Relaxed structures from a DFT study of cyclo[CH(SiCl)CHCHCHCH] adsorbed on Ni/Si-terminated NiSi(010) (axes b < a < c)

They can include metastable forms and reference structures, such as a clean host or a free molecule. Learned potentials proposed many of the starting structures, and made any amorphous part.

A slab (C5ClH5Ni40Si41), relaxed in rev-vdW-DF2 with the first 32 atoms held:
92
Lattice="11.2008 0 0 -5.6004 10.3126 0 0 0 22.5" pbc="T T F"
Ni 1.742 0.04 6
Ni 7.342 0.04 6
Si -0.473 0.931 6
Si 5.128 0.931 6
Ni 1.058 2.618 6
Ni 6.659 2.618 6
Si 3.273 3.509 6
Si 8.873 3.509 6
Ni 1.742 5.196 6
Ni 7.343 5.196 6
Si -0.473 6.087 6
Si 5.128 6.087 6
Ni 1.058 7.774 6
Ni 6.659 7.774 6
Si -2.328 8.666 6
Si 3.273 8.666 6
Si 2.328 1.647 7.682
Si 7.928 1.647 7.682
Ni -1.058 2.538 7.682
Ni 4.542 2.538 7.682
Si 0.473 4.225 7.682
Si 6.073 4.225 7.682
Ni -1.742 5.117 7.682
Ni 3.858 5.117 7.682
Si -3.273 6.803 7.682
Si 2.328 6.803 7.682
Ni -1.058 7.695 7.682
Ni 4.542 7.695 7.682
Si 0.473 9.382 7.682
Si 6.073 9.382 7.682
Ni -1.742 10.273 7.682
Ni 3.858 10.273 7.682
Ni 1.77 0.04 9.31
Si -0.414 0.953 9.271
Ni 6.627 2.617 9.332
Ni 1.053 2.664 9.309
Si 8.841 3.526 9.336
Si -0.459 6.11 9.349
Si 5.157 6.057 9.348
Si -2.326 8.661 9.342
Si 3.228 8.652 9.319
Ni 7.313 0.041 9.425
Si 5.133 0.893 9.381
Si 3.27 3.534 9.356
Ni 1.744 5.228 9.419
Ni 7.333 5.198 9.414
Ni 1.045 7.798 9.354
Ni 6.685 7.776 9.376
Ni 3.891 10.307 10.847
Si 2.287 1.626 10.941
Ni -1.088 2.529 10.943
Ni 4.578 7.697 10.926
Si 7.923 1.705 11.016
Ni 4.493 2.472 10.994
Si 0.421 4.209 11.043
Ni -1.715 5.149 11.03
Ni -1.074 7.711 11.041
Si 6.066 9.439 10.972
Ni -1.722 10.226 11.047
Si 6.086 4.059 11.125
Ni 3.899 5.117 11.058
Si -3.233 6.832 11.079
Si 2.381 6.887 11.07
Si 0.496 9.292 11.177
Ni 7.528 0.05 12.473
Ni 0.995 2.606 12.535
Ni 1.733 5.242 12.475
Ni 7.385 5.19 12.526
Ni 6.633 7.89 12.514
Ni 1.771 0.102 12.591
Si 10.747 0.817 12.641
Si 5.309 6.083 12.563
Si -0.349 6.21 12.648
Si 3.147 3.523 12.658
Si 8.909 3.501 12.652
Si 3.546 8.781 12.672
Ni 6.851 2.557 12.794
Si -2.386 8.645 12.791
Ni 1.44 7.834 12.909
Si 3.74 1.273 13.044
Si 5.788 0.486 13.812
C -0.788 6.816 14.428
C -1.426 8.25 14.436
C 0.654 7.047 14.826
C -0.28 9.248 14.89
C 0.936 8.38 15.011
H -1.321 6.099 15.072
H 1.32 6.227 15.106
Cl 6.322 2.08 15.232
H -2.217 8.279 15.204
H 1.868 8.752 15.438
H -0.544 9.68 15.875

A slab (C5ClH5Ni40Si41), relaxed in rev-vdW-DF2 with the first 32 atoms held:
92
Lattice="11.2008 0 0 -5.6004 10.3126 0 0 0 22.5" pbc="T T F"
Ni 1.742 0.04 6
Ni 7.342 0.04 6
Si -0.473 0.931 6
Si 5.128 0.931 6
Ni 1.058 2.618 6
Ni 6.659 2.618 6
Si 3.273 3.509 6
Si 8.873 3.509 6
Ni 1.742 5.196 6
Ni 7.343 5.196 6
Si -0.473 6.087 6
Si 5.128 6.087 6
Ni 1.058 7.774 6
Ni 6.659 7.774 6
Si -2.328 8.666 6
Si 3.273 8.666 6
Si 2.328 1.647 7.682
Si 7.928 1.647 7.682
Ni -1.058 2.538 7.682
Ni 4.542 2.538 7.682
Si 0.473 4.225 7.682
Si 6.073 4.225 7.682
Ni -1.742 5.117 7.682
Ni 3.858 5.117 7.682
Si -3.273 6.803 7.682
Si 2.328 6.803 7.682
Ni -1.058 7.695 7.682
Ni 4.542 7.695 7.682
Si 0.473 9.382 7.682
Si 6.073 9.382 7.682
Ni -1.742 10.273 7.682
Ni 3.858 10.273 7.682
Si -0.438 0.92 9.343
Ni 6.638 2.623 9.338
Si 8.835 3.522 9.306
Ni 1.779 5.217 9.349
Si -0.416 6.109 9.314
Ni 6.623 7.777 9.342
Si -2.364 8.685 9.318
Ni 1.733 0.048 9.372
Ni 7.346 0.036 9.351
Si 5.105 0.945 9.365
Ni 1.084 2.647 9.405
Si 3.278 3.521 9.359
Ni 7.327 5.217 9.36
Si 5.112 6.067 9.362
Ni 1.086 7.793 9.4
Si 3.272 8.642 9.354
Ni -1.044 2.575 10.909
Ni -1.702 5.148 10.9
Si 7.997 1.657 10.966
Si 6.082 4.191 11.013
Si -3.283 6.842 11.009
Ni 4.493 7.62 11.029
Ni -1.11 7.727 10.96
Si 0.416 9.418 11.007
Ni 3.87 10.243 10.998
Si 2.334 1.619 11.087
Ni 4.508 2.551 11.056
Si 0.482 4.331 11.061
Ni 3.893 5.096 11.108
Si 2.333 6.74 11.139
Si 6.046 9.29 11.063
Ni -1.761 10.266 11.061
Ni 7.522 5.171 12.445
Ni 7.316 0.139 12.507
Ni 6.742 2.638 12.516
Ni 0.985 2.676 12.477
Ni 0.982 7.865 12.505
Ni 1.668 0.033 12.591
Si -0.451 0.945 12.589
Si 5.215 0.958 12.647
Si 8.911 3.423 12.643
Si -0.542 6.146 12.62
Si 3.118 3.525 12.694
Ni 6.563 7.694 12.72
Si -2.487 8.585 12.659
Si 3.128 8.739 12.668
Ni 1.602 5.317 12.837
Si 5.385 5.744 12.814
Si 4.761 8.007 14.164
C 3.621 3.997 14.493
C 4.667 5.134 14.495
C 2.311 4.709 14.777
C 2.492 6.081 14.869
C 3.956 6.421 14.994
H 1.415 4.178 15.104
H 5.546 4.885 15.109
H 3.847 3.161 15.172
H 1.716 6.768 15.209
Cl 5.171 9.276 15.803
H 4.139 6.588 16.076

A slab (C5ClH5Ni40Si41), relaxed in rev-vdW-DF2 with the first 32 atoms held:
92
Lattice="11.2008 0 0 -5.6004 10.3126 0 0 0 22.5" pbc="T T F"
Ni 1.742 0.04 6
Ni 7.342 0.04 6
Si -0.473 0.931 6
Si 5.128 0.931 6
Ni 1.058 2.618 6
Ni 6.659 2.618 6
Si 3.273 3.509 6
Si 8.873 3.509 6
Ni 1.742 5.196 6
Ni 7.343 5.196 6
Si -0.473 6.087 6
Si 5.128 6.087 6
Ni 1.058 7.774 6
Ni 6.659 7.774 6
Si -2.328 8.666 6
Si 3.273 8.666 6
Si 2.328 1.647 7.682
Si 7.928 1.647 7.682
Ni -1.058 2.538 7.682
Ni 4.542 2.538 7.682
Si 0.473 4.225 7.682
Si 6.073 4.225 7.682
Ni -1.742 5.117 7.682
Ni 3.858 5.117 7.682
Si -3.273 6.803 7.682
Si 2.328 6.803 7.682
Ni -1.058 7.695 7.682
Ni 4.542 7.695 7.682
Si 0.473 9.382 7.682
Si 6.073 9.382 7.682
Ni -1.742 10.273 7.682
Ni 3.858 10.273 7.682
Ni 7.355 0.039 9.343
Si -0.427 0.934 9.317
Si 5.14 0.926 9.339
Ni 6.643 2.628 9.334
Si 8.834 3.536 9.317
Ni 1.752 5.211 9.346
Si -0.464 6.101 9.348
Si -2.339 8.681 9.337
Ni 1.757 0.05 9.354
Ni 1.088 2.649 9.392
Si 3.279 3.529 9.352
Ni 7.316 5.218 9.399
Si 5.099 6.089 9.376
Ni 1.071 7.778 9.378
Ni 6.641 7.779 9.364
Si 3.272 8.64 9.367
Ni -1.05 2.56 10.903
Si 2.364 1.628 11.048
Si 7.969 1.663 10.988
Ni 4.537 2.512 11.019
Si 6.031 4.189 11.024
Ni -1.766 5.147 11.023
Si -3.264 6.836 11.043
Ni -1.079 7.728 10.998
Si 0.478 9.397 11.022
Si 6.058 9.364 11.03
Ni 3.885 10.285 10.969
Si 0.461 4.309 11.051
Ni 3.882 5.081 11.119
Si 2.324 6.727 11.094
Ni 4.519 7.674 11.088
Ni -1.702 10.28 11.052
Ni 0.997 2.654 12.449
Ni 1.055 7.842 12.548
Ni 1.723 0.064 12.567
Ni 7.377 0.103 12.551
Si -0.427 0.92 12.627
Si 8.903 3.458 12.595
Ni 7.29 5.178 12.597
Ni 6.69 7.816 12.581
Si 3.202 8.704 12.628
Si 5.27 0.927 12.659
Ni 6.729 2.643 12.652
Si 3.154 3.458 12.677
Si -0.454 6.138 12.65
Si -2.374 8.661 12.708
Ni 1.665 5.244 12.783
Si 5.112 6.179 12.792
Si 6.395 3.998 14.361
C 4.275 5.902 14.541
C 3.478 3.615 14.566
C 2.764 5.882 14.624
C 2.3 4.572 14.727
H 2.195 6.76 14.928
C 4.672 4.474 15.016
H 3.378 2.659 15.097
H 1.333 4.27 15.133
H 4.706 6.683 15.189
Cl 7.639 4.096 16.04
H 4.722 4.457 16.122

A slab (C5ClH5Ni40Si41), relaxed in rev-vdW-DF2 with the first 32 atoms held:
92
Lattice="11.2008 0 0 -5.6004 10.3126 0 0 0 22.5" pbc="T T F"
Ni 1.742 0.04 6
Ni 7.342 0.04 6
Si -0.473 0.931 6
Si 5.128 0.931 6
Ni 1.058 2.618 6
Ni 6.659 2.618 6
Si 3.273 3.509 6
Si 8.873 3.509 6
Ni 1.742 5.196 6
Ni 7.343 5.196 6
Si -0.473 6.087 6
Si 5.128 6.087 6
Ni 1.058 7.774 6
Ni 6.659 7.774 6
Si -2.328 8.666 6
Si 3.273 8.666 6
Si 2.328 1.647 7.682
Si 7.928 1.647 7.682
Ni -1.058 2.538 7.682
Ni 4.542 2.538 7.682
Si 0.473 4.225 7.682
Si 6.073 4.225 7.682
Ni -1.742 5.117 7.682
Ni 3.858 5.117 7.682
Si -3.273 6.803 7.682
Si 2.328 6.803 7.682
Ni -1.058 7.695 7.682
Ni 4.542 7.695 7.682
Si 0.473 9.382 7.682
Si 6.073 9.382 7.682
Ni -1.742 10.273 7.682
Ni 3.858 10.273 7.682
Ni 1.736 0.048 9.344
Si -0.45 0.908 9.341
Si 5.154 0.953 9.328
Si 8.826 3.489 9.313
Si -0.42 6.127 9.3
Si -2.356 8.67 9.312
Ni 7.352 0.059 9.391
Ni 1.076 2.613 9.372
Ni 6.645 2.634 9.356
Si 3.279 3.5 9.359
Ni 1.772 5.204 9.353
Ni 7.321 5.198 9.362
Si 5.125 6.092 9.364
Ni 1.08 7.811 9.364
Ni 6.63 7.799 9.38
Si 3.306 8.668 9.39
Ni -1.078 2.514 10.946
Ni -1.728 5.132 10.857
Ni -1.725 10.259 10.915
Si 0.401 4.223 10.956
Ni 3.892 5.106 11.046
Si -3.254 6.806 10.963
Si 2.363 6.799 11.032
Ni -1.093 7.726 10.998
Si 0.448 9.396 11.046
Ni 3.886 10.281 11.035
Si 2.337 1.602 11.075
Si 7.914 1.71 11.104
Ni 4.519 2.522 11.073
Si 6.096 4.152 11.095
Ni 4.527 7.669 11.135
Si 6.091 9.399 11.109
Ni 7.393 0.072 12.527
Ni 0.989 2.675 12.501
Ni 7.491 5.237 12.476
Ni 1.589 5.266 12.476
Ni 6.65 7.718 12.54
Ni 1.008 7.777 12.534
Si 5.312 0.931 12.627
Si 8.954 3.523 12.634
Si 3.103 3.59 12.61
Si -0.548 6.055 12.638
Si -2.482 8.587 12.614
Si -0.384 0.898 12.66
Si 3.152 8.625 12.687
Ni 1.82 0.12 12.791
Si 5.256 5.906 12.774
Ni 6.734 2.73 12.875
Si 3.6 0.798 14.195
C 3.739 3.814 14.399
C 4.914 4.83 14.406
C 6.123 3.946 14.619
C 5.756 2.628 14.891
H 7.074 4.373 14.944
C 4.249 2.495 15.009
H 2.868 4.202 14.952
H 4.827 5.547 15.244
H 6.421 1.91 15.378
Cl -1.563 9.762 15.78
H 3.997 2.412 16.084
